Relaxed surfaces of ScMoC2 (R-3m)

Miller indices refer to the conventional cell with roughly a = 3.2 Å, c = 15.1 Å. A slab's termination, or an adsorbate's site, needn't be the most stable one. Unless it was free, the lattice is the bulk crystal's, which may come from another functional.

A (10-14) slab (14 C, 7 Mo and 7 Sc atoms), relaxed in r2SCAN:
28
Lattice="3.1188 0 0 0 6.3798 0 0 0 28.38" pbc="T T F"
C 0 3.503 7.438
C 0 0.082 7.484
Sc 1.559 1.766 7.453
Mo 1.559 4.97 7.718
C 1.559 1.646 9.728
C 1.559 4.968 9.655
Mo 0 0.209 9.8
Sc 0 3.261 9.763
C 0 0.124 11.899
Mo 1.559 1.665 11.985
C 0 3.176 12.015
Sc 1.559 4.844 11.959
C 1.559 1.67 14.135
Sc 0 0 14.19
Mo 0 3.19 14.19
C 1.559 4.71 14.245
Sc 1.559 1.536 16.421
C 0 3.204 16.365
Mo 1.559 4.715 16.396
C 0 6.256 16.481
Sc 0 3.119 18.617
Mo 0 6.171 18.58
C 1.559 1.412 18.725
C 1.559 4.734 18.653
Mo 1.559 1.409 20.662
C 0 2.876 20.942
Sc 1.559 4.614 20.927
C 0 6.298 20.896
